Relaxed surfaces of ThLa6SrZr6N14 (R-3)

Miller indices refer to the conventional cell with roughly a = 9.1 Å, c = 17.6 Å. A slab's termination, or an adsorbate's site, needn't be the most stable one. Unless it was free, the lattice is the bulk crystal's, which may come from another functional.

A (3-1-24) slab (30 La, 70 N, 5 Sr, 5 Th and 30 Zr atoms), relaxed in r2SCAN:
140
Lattice="7.8659 0 0 -2.7342 21.7093 0 0 0 25.9689" pbc="T T F"
Sr 1.215 10.206 7.767
La 5.875 8.614 7.908
La 1.085 2.445 7.967
La -0.392 5.487 7.98
N 3.599 9.017 7.962
La 4.525 11.909 7.986
La 2.868 14.932 7.976
N 3.94 17.381 7.985
La 1.397 18.009 8.006
N 6.322 3.038 8.115
N 1.774 12.789 8.086
N 0.267 15.609 8.122
Th -0.161 21.061 8.099
N -2.63 21.706 8.116
N 3.57 1.65 8.223
N 2.111 4.804 8.163
N 4.926 6.098 8.208
N 0.586 7.66 8.185
N -1.146 11.227 8.194
N 5.377 14.229 8.235
N -1.127 18.84 8.18
N 2.245 20.412 8.233
Zr 5.707 0.891 8.337
Zr 4.242 3.936 8.306
Zr 2.713 6.998 8.251
Zr -0.297 13.395 8.337
Zr -1.814 16.38 8.314
Zr 4.525 19.536 8.302
N 1.333 2.573 10.338
N 2.64 7.013 10.315
N -1.795 16.272 10.343
N 4.374 19.635 10.337
N 5.603 0.831 10.38
N 4.111 3.941 10.361
Zr 0.433 7.94 10.445
La 3.593 9.49 10.442
N 1.001 10.076 10.398
N -0.413 13.247 10.424
Zr 1.902 4.783 10.526
N -0.27 5.656 10.543
N 6.131 8.72 10.475
Zr -1.054 10.951 10.454
N 4.619 11.898 10.513
La 2.102 12.5 10.542
N 1.406 18.206 10.525
N 0.051 21.157 10.477
Zr 3.44 1.681 10.57
La 6.668 3.248 10.619
Th 5.168 6.347 10.561
Zr 5.201 14.093 10.566
N 3.114 14.756 10.586
La 0.649 15.69 10.632
Sr 3.723 17.196 10.581
Zr 2.188 20.262 10.6
La 0.291 0.185 10.66
La -0.961 18.761 10.681
N 3.497 1.503 12.732
N 1.831 4.95 12.704
N 0.321 7.851 12.704
N -1.175 11.014 12.729
Zr 6.045 8.749 12.847
N 5.209 14.024 12.806
Zr -0.298 5.646 12.902
La 2.884 7.212 12.901
N 3.993 9.643 12.896
La 1.344 10.265 12.926
Zr 4.528 11.816 12.908
N 2.11 20.195 12.866
La 5.901 0.934 13.014
Sr 1.199 2.506 12.984
La 4.363 4.078 12.955
Th -0.168 13.36 12.984
La -1.681 16.455 13.043
N 5.419 6.525 13.103
Zr 3.001 14.905 13.061
N 3.537 17.078 13.073
Zr 1.485 17.971 13.121
La 4.645 19.509 13.068
Zr -0.038 21.075 13.067
N 6.766 3.508 13.236
N 2.32 12.697 13.163
N 0.838 15.706 13.24
N 0.567 0.061 13.265
N -0.658 18.869 13.265
La 2.107 4.826 15.309
La 0.624 7.959 15.288
La -0.986 11.031 15.337
Zr 0.496 0.228 15.443
La 3.596 1.764 15.35
Zr 6.824 3.331 15.399
Zr 5.341 6.459 15.369
N 6.124 8.515 15.444
Sr 3.807 9.525 15.388
N 4.416 11.964 15.383
Zr 2.329 12.627 15.403
La 5.428 14.221 15.427
Th 2.361 20.374 15.408
N -0.067 21.065 15.426
N -0.388 5.564 15.492
N 0.076 13.474 15.545
N 2.91 14.822 15.456
Zr 0.718 15.77 15.515
La 3.936 17.231 15.527
N 1.399 18 15.493
Zr -0.769 18.78 15.523
N 6.152 1.07 15.608
N 1.065 2.439 15.631
N 4.661 4.18 15.589
N 3.155 7.086 15.632
N 1.459 10.448 15.626
N -1.338 16.645 15.571
N 4.89 19.708 15.654
Zr 4.557 4.12 17.632
Zr -0.04 13.326 17.632
Zr 6.021 1.075 17.663
N 6.694 3.361 17.746
N 5.284 6.309 17.735
Zr 3.005 7.184 17.667
Zr 1.478 10.341 17.655
N 2.152 12.492 17.734
Zr 4.817 19.723 17.717
N 0.286 0.207 17.806
N 0.79 7.881 17.789
N -0.603 11.112 17.847
N 0.809 15.494 17.774
N -0.922 19.061 17.784
N 2.604 20.623 17.761
N 3.942 1.974 17.854
N 2.294 5.015 17.853
Th -0.175 5.66 17.87
N 5.755 13.931 17.883
La 1.312 2.566 18.002
La 6.132 8.712 17.963
N 3.589 9.34 17.984
La 4.662 11.789 17.993
La 3.005 14.812 17.983
N 3.93 17.703 18.007
La 0.056 21.234 17.988
La 1.654 18.106 18.061
Sr -1.552 16.515 18.202

A (10-11) slab (24 La, 56 N, 4 Sr, 4 Th and 24 Zr atoms), relaxed in r2SCAN:
112
Lattice="7.8659 0 0 -2.7342 14.8713 0 0 0 30.0545" pbc="T T F"
Sr 6.605 4.321 7.534
La 3.097 2.963 8.095
La 5.849 10.258 8.062
N 0.937 3.382 8.186
N 3.779 10.775 8.294
N 5.875 2.339 8.873
N 0.551 9.751 8.959
Zr 2.621 9.222 9.108
Zr 0.101 1.69 9.192
La 4.882 0.215 9.307
N 2.365 0.896 9.334
La -0.347 7.607 9.34
N 5.032 8.299 9.361
N 2.148 7.146 9.785
N 4.665 14.538 9.785
Zr 4.244 6.368 10.031
N 6.303 5.362 10.058
La 3.657 12.266 10.144
Zr -1.064 13.763 10.152
La 1.135 4.835 10.259
N 0.963 12.923 10.258
N 3.545 4.044 10.623
N -1.735 11.523 10.568
Zr 5.685 3.371 10.837
Zr 0.381 10.83 10.804
N 0.086 2.461 11.1
N 2.657 9.934 11.059
Th 2.624 1.889 11.516
Th 5.186 9.331 11.474
N 4.987 1.188 11.7
N -0.317 8.664 11.725
Zr 7.185 0.341 12.021
Zr 1.926 7.795 11.987
N 4.148 6.983 12.067
N -1.176 14.411 12.122
La 6.661 6.338 12.48
La 1.368 13.769 12.542
N 1.383 5.725 12.568
N 3.922 13.139 12.569
Zr 3.487 4.888 12.995
N 5.602 4.001 13.065
N 0.289 11.448 13.104
Zr -1.83 12.315 13.075
La 0.276 3.46 13.453
La 2.837 10.891 13.455
N 2.815 2.832 13.838
N 5.371 10.28 13.819
N 7.11 1.275 14.018
Zr 4.985 1.977 14.043
N 1.814 8.723 14.015
Zr -0.298 9.417 14
La 1.767 0.509 14.537
La 4.344 7.946 14.477
N 4.154 0.018 14.93
N -1.129 7.453 14.907
Sr 1.205 6.46 15.005
Sr 3.759 13.898 15.05
N 3.543 5.469 15.124
N -1.773 12.905 15.148
La 5.93 4.978 15.517
La 0.619 12.413 15.578
Zr 2.713 3.51 16.011
N 0.587 4.211 16.036
N 3.15 11.635 16.039
Zr 5.262 10.942 16.054
N 4.883 2.655 16.217
N -0.408 10.078 16.236
La 7.421 2.027 16.601
La 2.126 9.467 16.599
N 2.095 1.485 16.989
Zr -1.073 8.043 16.98
N 4.674 8.91 16.95
Zr 4.211 0.599 17.06
La 3.595 6.589 17.513
N 1.041 7.219 17.486
N 3.581 14.634 17.486
La -1.698 14.02 17.575
N 6.14 5.947 17.932
Zr 0.513 5.145 18.034
N 0.815 13.375 17.988
Zr 3.037 12.563 18.068
N 5.28 11.694 18.33
N 2.711 4.299 18.354
Th 5.074 3.598 18.539
Th -0.223 11.027 18.581
N -0.254 3.026 18.955
N 2.307 10.424 18.996
Zr 2.013 2.116 19.218
Zr 4.582 9.528 19.251
N 4.152 1.443 19.431
N -1.168 8.836 19.487
La 6.563 0.651 19.795
N 4.001 7.435 19.797
Zr 6.028 6.595 19.902
La 1.306 8.092 19.91
N 1.394 0.124 19.996
Zr 0.719 13.99 20.024
N 0.298 5.821 20.27
N 2.815 13.212 20.27
N 5.332 4.591 20.721
La 2.816 5.272 20.747
N -0.069 12.06 20.694
La 5.31 12.751 20.714
Zr -0.269 3.797 20.862
Zr 2.342 11.136 20.946
N 4.412 10.607 21.096
N 1.823 3.147 21.182
N 1.185 9.583 21.761
N 6.761 2.104 21.869
La 4.601 2.523 21.959
La -0.886 10.1 21.993
Sr 1.092 1.165 22.52

A (2-1-13) slab (18 La, 42 N, 3 Sr, 3 Th and 18 Zr atoms), relaxed in r2SCAN with the first 32 atoms held:
84
Lattice="7.8659 0 0 2.5659 14.9013 0 0 0 26.1954" pbc="T T F"
Zr 4.521 9.601 11.183
N 5.245 11.825 11.416
N 2.284 10.437 11.492
Th 7.698 11.131 11.454
Zr 3.008 12.661 11.726
La 6.196 14.204 11.938
N 8.699 13.42 11.963
N 3.581 14.791 12.146
Zr 6.78 0.823 12.223
N 4.646 1.653 12.518
La 2.106 2.312 12.486
N 7.455 3.017 12.529
Zr 5.271 3.864 12.737
N 6.11 6.001 12.865
N 3.13 4.47 13.034
La 8.481 5.388 12.979
Sr 3.765 6.934 13.253
La 6.914 8.481 13.526
N 4.399 9.399 13.471
N 1.419 7.868 13.64
Zr 2.258 10.005 13.768
N 7.94 10.852 13.976
La 5.424 11.557 14.019
N 2.883 12.216 13.987
Zr 8.616 13.046 14.282
N 6.515 13.979 14.359
N 6.697 0.449 14.542
La 3.899 14.566 14.567
Zr 4.521 1.208 14.779
N 5.245 3.432 15.013
N 2.284 2.044 15.089
Th 7.698 2.738 15.051
Th 5.303 4.753 7.844
N 7.431 4.275 8.09
N 3.202 5.581 8.072
La 3.65 7.822 8.231
Zr 8.223 6.187 8.427
N 6.168 6.912 8.417
N 8.876 8.351 8.541
Zr 6.842 9.183 8.884
N 4.709 10.061 8.937
La 2.184 10.736 8.861
N 7.494 11.273 9.109
La 8.472 13.779 9.333
Sr 1.204 0.41 9.387
Zr 5.283 12.175 9.36
N 6.169 14.214 9.404
N 3.165 12.807 9.464
La 4.428 1.913 9.931
N 6.707 1.324 10.025
N 1.752 2.792 10.146
Zr 7.607 3.398 10.107
N 5.336 4.354 10.271
La 2.869 4.984 10.381
N 8.203 5.767 10.421
N 3.926 7.463 10.666
Zr 5.988 6.545 10.754
N 6.688 8.801 10.929
La 1.405 8.089 11.05
Zr 3.065 4.282 15.255
N 8.71 4.997 15.528
La 6.118 5.813 15.482
Zr 1.539 7.448 15.782
N 3.605 6.472 15.88
N 2.154 9.597 16.003
Zr 7.859 10.491 16.089
La 4.677 8.932 16.209
N 7.276 8.152 16.26
N 5.8 11.018 16.356
N 8.677 12.48 16.474
La 3.047 11.825 16.63
N 4.39 1.052 17.046
Zr 2.266 1.669 17.143
Sr 6.327 13.428 17.101
N 3.958 14.558 17.084
La 6.946 0.098 17.188
N 7.94 2.504 17.398
La 5.344 3.168 17.637
N 2.882 3.861 17.6
Zr 8.636 4.59 17.563
N 6.567 5.516 17.955
N 1.374 6.698 18.023
La 3.647 6.135 18.239
Zr 7.335 7.366 18.189
